Relaxed structures: amorphous Ge26Sb12Se43S19

A learned potential made each cell by melting and quenching, and DFT then relaxed it at 0 K.

A cell of the glass, with its volume free (26 Ge, 19 S, 12 Sb and 43 Se atoms), relaxed in r2SCAN+rVV10:
100
Lattice="14.23 0 0 0 14.23 0 0 0 14.23" pbc="T T T"
Se 9.288 5.466 0.241
S 6.457 0.135 0.255
Se 10.058 13.624 0.359
S 0.803 5.065 0.455
S 1.612 11.16 0.501
Ge 9.144 2.939 0.604
Ge 0.917 7.324 0.612
Se 3.251 2.068 0.716
Se 3.227 7.759 0.822
S 11.488 2.848 0.918
Se 13.586 14.179 0.897
Sb 4.088 4.541 1.058
Se 5.354 10.678 1.184
Ge 3.148 9.987 1.586
Ge 11.495 0.76 1.694
Se 8.404 8.847 1.717
Ge 6.491 7.172 1.765
Se 13.874 8.262 2.366
Ge 8.464 5.804 2.515
Sb 6.115 0.658 2.658
Sb 12.488 4.709 2.999
Se 0.157 2.838 3.242
Se 8.403 3.405 3.156
Se 7.743 12.979 3.32
Se 3.997 13.476 3.271
Se 4.791 4.107 3.551
Sb 5.65 11.5 3.727
S 2.764 10.078 3.789
Se 0.144 12.525 3.765
Se 10.226 6.785 3.871
Se 10.84 0.721 3.976
Se 5.781 7.945 3.978
Ge 10.611 3.124 4.138
Ge 1.285 8.451 4.129
Se 10.944 10.846 4.451
S 2.146 6.427 4.598
Ge 4.404 6.174 4.668
S 13.213 5.549 5.245
Ge 13.143 11.23 5.292
Sb 2.622 1.448 5.407
Ge 14.211 3.598 5.475
S 7.985 9.366 5.736
Ge 0.888 13.449 5.865
Se 14.224 9.161 5.985
Sb 9.043 6.619 6.214
Se 9.759 3.847 6.347
S 12.863 2.118 6.512
Ge 10.016 10.045 6.486
S 1.862 3.47 6.623
Se 5.296 5.357 6.723
Se 2.484 11.872 6.746
Se 6.245 12.272 7.005
S 4.508 9.083 7.09
Se 13.131 12.792 7.092
Se 10.993 8.039 7.292
Se 4.225 1 7.398
Ge 6.532 9.973 7.425
Ge 11.724 3.544 7.763
Sb 8.423 13.508 7.847
Se 10.074 11.531 8.344
Ge 2.925 13.478 8.375
Se 12.813 5.45 8.451
Se 7.195 2.599 8.608
Sb 4.669 7.105 8.582
Se 2.13 6.558 8.671
Se 0.975 0.483 9.095
S 10.949 2.242 9.395
Se 7.462 9.078 9.381
Se 9.155 5.7 9.577
Sb 2.832 4.298 9.835
Ge 9.092 3.397 9.866
S 4.223 12.558 9.92
S 7.816 13.469 10.244
Ge 11.494 6.376 10.372
Se 0.678 10.999 10.389
Ge 7.033 1.326 10.599
Ge 0.267 13.269 10.869
Se 0.516 3.855 10.983
S 3.77 9.137 11.015
Ge 2.897 11.192 11.167
Se 12.154 13.552 11.341
Sb 6.052 10.065 11.359
Se 4.824 1.418 11.466
S 8.52 2.469 11.837
Sb 11.209 10.207 11.789
Se 11.737 4.651 12.132
Se 3.555 5.48 12.094
Ge 1.213 5.493 12.493
Se 0.232 7.718 12.577
S 10.343 7.981 12.597
Se 8.866 11.091 12.637
Se 6.609 7.925 12.679
Se 1.488 14.227 12.659
Sb 3.23 12.525 13.479
Ge 8.525 8.941 13.629
Ge 5.284 1.869 13.747
Ge 12.156 12.97 13.686
S 12.443 10.753 13.845
Ge 11.698 6.283 13.949
S 6.221 3.84 14.195

A cell of the glass, with its volume free (26 Ge, 19 S, 12 Sb and 43 Se atoms), relaxed in r2SCAN+rVV10:
100
Lattice="14.1893 0 0 0 14.1893 0 0 0 14.1893" pbc="T T T"
Ge 10.481 0.396 0.125
Sb 0.912 5.545 0.055
Ge 2.267 12.161 0.246
Se 6.978 8.694 0.318
S 6.573 13.699 0.311
S 6.765 3.272 0.787
S 3.496 1.444 0.876
Se 0.427 13.548 0.851
Ge 12.29 4.511 1.196
Sb 11.891 10.733 1.192
Se 3.164 8.518 1.347
Se 10.398 3.141 1.708
Ge 4.83 14.056 1.721
Se 0.289 3.597 1.796
Se 9.921 9.229 1.874
Ge 14.06 7.215 1.965
Se 3.825 11.92 2.013
Se 11.837 6.464 2.392
S 13.88 9.442 2.389
Ge 6.543 8.092 2.585
Se 4.462 6.993 2.775
Se 8.753 12.745 3.189
Se 8.198 6.54 3.321
S 3.472 3.499 3.36
Se 12.363 13.848 3.488
S 1.203 6.759 3.697
S 6.567 10.014 3.682
Ge 8.805 10.393 3.66
Se 5.839 0.489 3.75
Ge 1.362 4.373 4.227
S 1.527 13.308 4.353
Ge 10.311 13.765 4.641
Ge 4.56 2.226 4.793
Ge 13.561 8.485 4.939
Ge 5.529 5.648 4.988
Se 9.486 1.759 5.154
Se 13.882 2.394 5.468
Ge 8.651 7.37 5.534
Sb 13.718 13.95 5.709
Se 6.32 3.441 5.846
Se 9.693 9.539 5.753
Se 12.916 10.921 5.751
Se 1.722 8.971 6.029
S 4.464 11.703 6.057
Ge 2.901 13.222 6.08
Se 10.378 5.921 6.24
Se 3.315 5.553 6.451
Se 6.583 7.182 6.685
Se 3.493 1.258 6.752
Se 10.433 12.903 6.859
Ge 9.056 0.629 7.203
S 6.881 0.21 7.314
Ge 0.402 10.533 7.303
Sb 11.754 7.89 7.352
Se 13.882 5.637 7.452
Sb 1.02 3.203 7.618
Sb 11.617 3.228 8.085
Sb 1.677 7.2 8.082
Se 1.602 12.49 8.076
Ge 3.874 11.045 8.273
Sb 4.944 4.862 8.501
S 7.205 10.775 8.506
Ge 8.678 4.842 8.883
Ge 6.704 12.918 8.972
Se 9.711 1.771 9.147
Se 13.54 2.003 9.234
Se 14.106 9.303 9.232
Se 4.937 7.295 9.613
Se 8.735 7.441 9.564
Se 4.469 13.081 9.578
Se 10.796 10.594 9.806
Sb 11.281 7.27 10.13
Se 2.905 4.281 10.192
Se 10.865 4.613 10.243
Sb 8.316 10.78 10.734
S 8.076 13.24 10.699
Se 7.05 4.22 10.761
Ge 3.513 6.302 11.231
Se 13.664 12.559 11.229
Sb 2.345 9.894 11.381
S 1.626 7.471 11.59
Sb 7.305 6.545 11.784
Se 1.395 1.637 11.944
S 5.18 1.731 11.916
Ge 11.744 11.274 11.898
S 4.725 9.56 12.051
S 3.415 12.783 12.632
S 8.815 1.792 12.758
Ge 13.965 0.081 12.871
Ge 3.392 0.805 12.921
S 12.228 1.413 13.137
Se 12.096 9.297 13.194
S 12.901 5.04 13.28
Se 4.66 5.878 13.281
Se 10.107 12.282 13.285
Se 9.313 5.799 13.435
Ge 6.685 1.516 13.575
Ge 4.758 8.253 13.845
Se 1.313 10.107 13.767
Ge 8.822 3.647 14.164

A cell of the glass, with its volume free (26 Ge, 19 S, 12 Sb and 43 Se atoms), relaxed in r2SCAN+rVV10:
100
Lattice="14.1514 0 0 0 14.1514 0 0 0 14.1514" pbc="T T T"
Sb 2.144 12.572 0.366
Sb 6.129 7.443 0.617
S 0.498 7.973 0.572
S 10.164 12.06 0.626
Sb 7.698 12.397 0.648
Se 11.283 1.396 0.824
Se 13.02 4.746 0.881
Se 5.624 3.483 1.436
Se 11.13 8.175 1.354
Sb 0.686 2.703 1.494
S 3.894 7.272 1.52
Sb 7.817 2 1.617
Se 6.374 9.887 1.673
Se 2.627 0.721 2.135
Se 13.403 12.957 2.118
Se 2.565 10.972 2.37
Sb 13.366 7.314 2.579
Se 7.392 6.53 2.731
Ge 4.639 1.792 2.777
Se 6.315 0.177 2.853
S 1.897 4.337 2.972
Ge 11.225 11.943 2.958
Ge 11.715 2.199 3.195
Se 10.064 4.193 3.427
Ge 0.491 11.451 3.434
Se 10.141 0.123 3.546
Ge 7.034 8.695 3.654
Sb 4.258 6.572 3.851
Se 13.228 9.601 3.963
S 1.986 7.624 4.078
S 9.027 9.397 4.34
S 4.496 2.559 4.887
Ge 2.434 3.342 4.903
Se 4.014 13.061 4.902
Se 5.223 8.719 5.106
Se 13.586 4.971 5.218
Se 0.796 1.675 5.398
Se 7.476 12.512 5.423
Se 7.75 1.941 5.622
Ge 9.139 3.841 5.562
Se 0.467 12.086 5.743
Ge 1.184 6.487 5.83
Ge 2.046 13.829 5.929
Sb 9.49 14.142 6.08
Se 7.682 5.678 6.161
S 11.205 7.438 6.214
Ge 8.789 10.597 6.222
S 10.751 11.476 6.448
Se 2.872 4.985 6.58
Ge 12.117 5.559 6.983
Sb 12.744 9.283 6.992
Sb 5.412 13.629 7.024
Se 10.791 3.582 7.234
Se 0.874 7.996 7.561
S 4.835 11.424 7.916
Se 7.897 9.243 7.966
Se 13.038 0.29 8.127
S 2.641 14.052 8.084
S 6.016 3.258 8.436
Ge 7.184 5.181 8.449
Sb 0.987 1.712 8.717
Ge 6.702 11.005 9.027
Se 13.11 5.31 9.134
Se 5.524 6.785 9.086
Se 8.061 12.934 9.205
Se 11.48 9.001 9.332
S 0.209 11.54 9.747
Ge 10.483 11.745 9.874
Se 8.986 5.728 9.971
Se 2.559 4.39 10.172
Ge 12.806 7.376 10.281
Ge 13.369 13.533 10.297
Se 8.713 1.833 10.543
Ge 6.438 2.488 10.481
Se 5.008 0.673 10.838
Ge 4.572 5.445 10.812
S 0.701 8.144 10.845
Se 0.83 0.839 11.216
Se 5.854 10.358 11.221
Ge 9.586 3.86 11.332
Ge 3.832 12 11.351
Ge 0.317 10.226 11.536
Se 11.41 13.397 11.526
Se 11.879 3.248 11.588
S 9.269 10.488 11.55
Ge 7.638 12.117 11.898
S 6.018 4.137 11.956
Se 11.701 6.855 12.291
Sb 1.533 5.278 12.442
Se 3.689 6.87 12.455
Se 2.387 10.378 12.753
S 12.765 10.5 12.939
Ge 5.08 0.928 13.388
S 7.543 0.656 13.645
S 4.529 12.642 13.63
Se 2.327 3.147 13.671
Se 9.168 4.4 13.657
Ge 12.679 8.41 13.76
Ge 11.385 3.466 13.908
Ge 9.281 10.039 13.873

A cell of the glass, with its volume free (26 Ge, 19 S, 12 Sb and 43 Se atoms), relaxed in r2SCAN+rVV10:
100
Lattice="14.2823 0 0 0 14.2823 0 0 0 14.2823" pbc="T T T"
Ge 14.266 9.827 0.108
Se 1.542 4.261 0.174
Se 7.705 7.313 0.253
S 0.701 7.777 0.527
Ge 12.57 1.849 0.638
S 4.679 5.547 0.642
Se 1.745 11.353 0.691
S 12.368 10.677 0.934
S 10.428 1.628 1.121
S 11.225 5.274 1.12
Se 4.501 9.372 1.183
Sb 9.811 8.441 1.417
Se 2.464 0.567 1.456
Se 8.751 10.827 1.48
Ge 0.616 13.281 1.504
Ge 5.64 7.347 1.586
Ge 2.779 5.512 1.841
Ge 1.441 2.743 1.927
Ge 10.046 3.612 2.127
Se 7.762 3.771 2.402
S 5.686 0.605 2.512
S 13.569 2.475 2.554
Ge 1.669 7.659 2.604
Se 13.785 6.911 3.521
Se 8.7 7.257 3.479
Se 2.715 3.793 3.582
Ge 3.722 9.121 3.563
Ge 3.696 0.647 3.849
Ge 13.915 12.918 3.755
Se 11.619 13.51 3.809
Se 5.178 7.082 3.88
Se 0.011 10.641 4.193
Se 6.869 11.68 4.167
Se 3.123 12.464 4.247
Ge 6.838 14.066 4.152
Se 10.874 3.92 4.303
Ge 8.548 4.798 4.616
Se 10.655 10.024 4.555
S 8.776 0.709 4.689
Sb 12.474 1.24 5.245
S 0.395 0.03 5.331
Ge 9.582 8.156 5.47
Ge 5.017 12.142 5.55
Se 5.918 3.497 5.776
Ge 0.105 6.789 5.752
Sb 12.557 10.762 6.147
Se 5.546 0.137 6.246
Se 2.427 6.743 6.196
S 10.843 6.57 6.39
Se 7.542 8.373 6.671
Se 7.999 3.549 6.948
Se 13.643 4.85 6.894
Sb 8.367 0.656 7.123
S 11.069 0.194 7.248
S 2.598 2.844 7.177
Se 13.789 8.686 7.231
S 4.791 10.797 7.293
Se 8.559 12.165 7.606
Sb 1.77 4.999 8.018
Sb 4.859 3.149 8.119
Se 4.862 5.775 8.446
Ge 6.575 11.478 8.51
Sb 11.639 7.348 8.597
Se 10.658 9.786 8.623
Sb 0.752 13.56 8.711
Ge 8.513 8.762 8.773
Se 14.037 1.73 8.874
Ge 11.717 1.377 9.069
Se 10.642 3.516 9.082
Se 12.953 12.296 9.627
S 9.125 6.845 9.769
Se 5.454 13.345 9.752
Se 2.795 10.236 9.86
S 6.916 9.811 9.961
S 7.296 2.032 10.476
Ge 4.013 5.976 10.678
Se 1.786 6.845 10.822
Ge 3.458 12.256 10.768
S 2.045 13.979 10.794
Ge 9.433 2.547 10.918
Se 10.614 0.448 10.953
Se 3.761 3.683 11.307
Se 5.2 7.534 11.918
Ge 13.904 11.966 11.877
Se 14.063 9.482 12.046
Se 12.085 6.71 12.144
Ge 9.665 7.344 12.138
Se 9.938 9.926 12.144
Sb 2.792 8.837 12.161
Ge 5.938 13.473 12.24
Sb 6.036 3.053 12.388
Se 9.169 4.079 12.697
S 4.393 11.927 12.783
S 4.829 0.978 12.941
Se 12.969 3.038 12.901
Se 8.069 13.07 13.017
Ge 11.41 4.76 13.25
Sb 11.469 11.915 13.284
Sb 7.677 10.418 13.47
Se 13.526 14.152 14.013

A cell of the glass, with its volume free (26 Ge, 19 S, 12 Sb and 43 Se atoms), relaxed in r2SCAN+rVV10:
100
Lattice="14.3966 0 0 0 14.3966 0 0 0 14.3966" pbc="T T T"
S 4.312 5.025 0.116
Se 7.904 6.324 0.4
Ge 5.169 2.247 1.004
Sb 7.076 9.748 1.133
Se 8.599 2.497 1.183
Ge 2.385 4.492 1.209
S 8.161 11.975 1.308
S 5.717 14.359 1.421
S 12.566 2.309 1.498
S 13.796 7.127 1.69
Se 2.844 2.348 2.072
S 10.658 9.275 2.101
Se 11.419 13.016 2.239
Ge 10.59 2.96 2.349
Ge 9.83 11.309 2.586
Se 10.803 5.304 2.699
Ge 4.785 7.726 2.664
Se 5.095 10.182 2.983
Sb 1.009 5.957 3.149
Se 0.097 10.611 3.245
Ge 12.9 1.742 3.629
Se 2.448 8.101 3.569
Ge 13.104 12.442 3.813
Se 0.071 14.372 3.829
S 10.736 1.729 4.267
Ge 10.364 8.89 4.305
Se 13.946 3.543 4.719
Ge 9.586 5.424 4.698
S 8.696 7.484 4.718
Se 4.615 13.208 4.836
S 7.898 3.98 4.943
Se 9.319 10.945 4.875
S 5.6 7.213 4.985
Ge 13.755 9.963 5.431
Se 12.261 8.094 5.467
Se 3.109 4.719 5.551
Sb 5.894 9.638 5.64
S 7.924 0.111 5.779
Sb 3.003 10.987 5.934
S 12.643 11.862 5.922
Sb 2.85 0.715 6.003
Sb 3.4 7.384 6.101
Ge 5.945 13.935 6.634
Se 10.625 5.063 6.845
Ge 8.702 3.638 7.033
Se 0.968 9.323 6.994
Sb 13.212 3.21 7.184
S 4.824 1.357 7.372
Ge 8.9 1.207 7.512
Ge 1.964 4.458 7.578
Se 1.905 13.3 7.667
Se 14.231 5.541 7.787
Se 1.258 2.242 7.953
Se 10.984 0.204 8.122
Se 5.341 8.58 8.23
Se 6.242 12.135 8.178
Ge 4.271 10.689 8.262
Se 7.103 4.554 8.525
Se 3.557 5.122 9.187
Se 7.704 0.69 9.506
Se 12.521 9.105 9.574
Se 9.448 11.337 9.604
S 10.53 3.693 9.769
Sb 3.541 13.752 9.757
Ge 9.624 13.715 9.878
Se 13.092 12.766 10.036
S 1.637 7.931 10.166
Se 3.167 11.195 10.323
Ge 8.623 4.622 10.356
Ge 11.593 11.008 10.626
Se 1.475 0.464 10.855
Sb 1.714 5.584 10.946
Se 9.1 6.868 10.935
Ge 14.232 8.746 11.209
S 13.016 1.951 11.47
Se 5.402 7.153 11.585
Sb 5.986 10.526 11.794
Ge 12.535 14.23 11.819
Ge 10.752 2.603 11.91
Se 7.536 3.521 12.179
Se 0.676 10.684 12.248
Se 6.456 13.082 12.179
Se 10.191 13.952 12.178
S 13.242 7.225 12.521
Ge 7.558 7.285 12.658
S 11.306 10.627 12.829
Ge 3.534 6.339 12.865
Se 8.255 9.568 12.885
Se 4.363 1.646 12.955
Sb 1.815 0.82 13.39
Se 11.17 4.568 13.553
S 13.511 13.677 13.767
Ge 4.939 13.851 13.847
Se 0.67 4.375 13.929
Ge 8.91 4.298 13.992
Se 2.782 12.881 14.012
Ge 0.342 6.748 14.125
Se 2.351 8.018 14.108
Sb 13.313 11.19 14.059
Se 4.928 10.315 14.168

A cell of the glass, with its volume free (26 Ge, 19 S, 12 Sb and 43 Se atoms), relaxed in r2SCAN+rVV10:
100
Lattice="14.3385 0 0 0 14.3385 0 0 0 14.3385" pbc="T T T"
Se 14.313 6.299 0.041
Se 5.074 14.052 0.529
Se 8.858 4.911 0.632
Se 5.619 7.496 0.599
Se 1.701 13.107 0.697
Ge 7.191 13.051 0.907
Se 9.15 8.502 1.195
Se 13.671 10.033 1.231
Ge 12.669 3.816 1.449
S 4.031 10.395 1.433
Ge 12.426 11.996 1.408
Ge 12.941 0.78 1.678
S 0.214 2.204 1.832
Se 10.212 11.433 1.903
Ge 3.73 12.521 1.858
Sb 6.358 9.451 2.149
Se 10.998 1.966 2.253
Se 6.293 4.18 2.821
Sb 8.902 5.969 3.031
Se 11.409 6.87 3.008
S 7.413 12.82 3.122
S 3.296 5.239 3.206
Se 13.086 13.336 3.352
Sb 10.189 13.364 3.631
Ge 5.943 0.453 3.778
Se 1.057 8.358 3.788
Sb 8.409 3.165 3.982
Se 14.307 4.73 4.06
Se 3.911 13.218 4.084
Ge 1.79 6.215 4.43
Se 5.077 8.437 4.382
Se 8.914 8.953 4.666
Ge 12.425 5.951 4.883
Sb 5.087 5.017 4.954
Sb 13.114 2.305 5.488
Se 11.173 11.884 5.591
Se 4.124 2.685 5.713
Ge 6.821 8.894 5.833
S 6.859 0.18 5.915
Se 11.238 4.181 6.08
Sb 1.893 11.864 6.191
Sb 0.645 8.542 6.349
Ge 9.375 10.616 6.31
Se 7.714 3.888 6.406
S 12.724 7.495 6.495
Se 2.185 6.473 6.749
Se 7.052 11.178 6.702
Ge 6.152 2.098 6.778
Se 12.207 0.406 7.141
Se 2.452 14.207 7.135
Ge 9.334 7.262 7.197
Se 3.799 10.41 7.323
Se 0.404 3.083 7.353
S 7.013 7.56 7.582
Se 0.015 11.682 8.08
Se 10.125 9.49 8.289
Ge 12.286 5.061 8.472
Se 9.058 12.973 8.494
Ge 13.438 1.644 8.706
Se 6 1.359 9.019
Ge 1.337 13.358 9.041
Se 9.927 5.747 9.186
Ge 7.98 10.836 9.302
S 6.349 5.098 9.442
Ge 9.561 1.821 9.515
Se 2.805 3.968 9.501
Sb 4.143 6.209 9.661
Se 1.647 8.783 9.746
Ge 3.351 10.484 9.658
Se 11.92 2.974 9.965
Sb 11.11 12.519 9.951
S 0.221 0.506 10.284
Ge 6.377 3.169 10.528
S 2.847 12.498 10.502
Se 5.21 9.699 10.888
S 14.07 5.615 10.98
S 10.445 0.269 11.245
Se 6.568 13.362 11.194
Se 8.526 2.939 11.494
Ge 3.28 4.022 11.808
Sb 10.207 5.886 11.846
Ge 0.702 9.229 11.854
Se 9.813 11.249 11.857
Se 7.945 7.133 11.956
S 3.735 6.186 12.096
S 11.475 8.035 12.118
S 14.136 11.28 12.148
Ge 8.731 13.364 12.185
S 5.09 2.812 12.328
Ge 13.559 7.34 12.359
Sb 5.141 11.735 12.735
Ge 14.255 4.412 12.897
S 1.718 3.095 13.083
Se 12.37 3.127 13.373
S 2.274 9.428 13.446
Ge 0.914 11.072 14.109
S 7.18 11.093 14.083
Se 12.697 13.685 14.096
Se 8.795 0.127 14.282
Ge 7.871 7.022 14.311
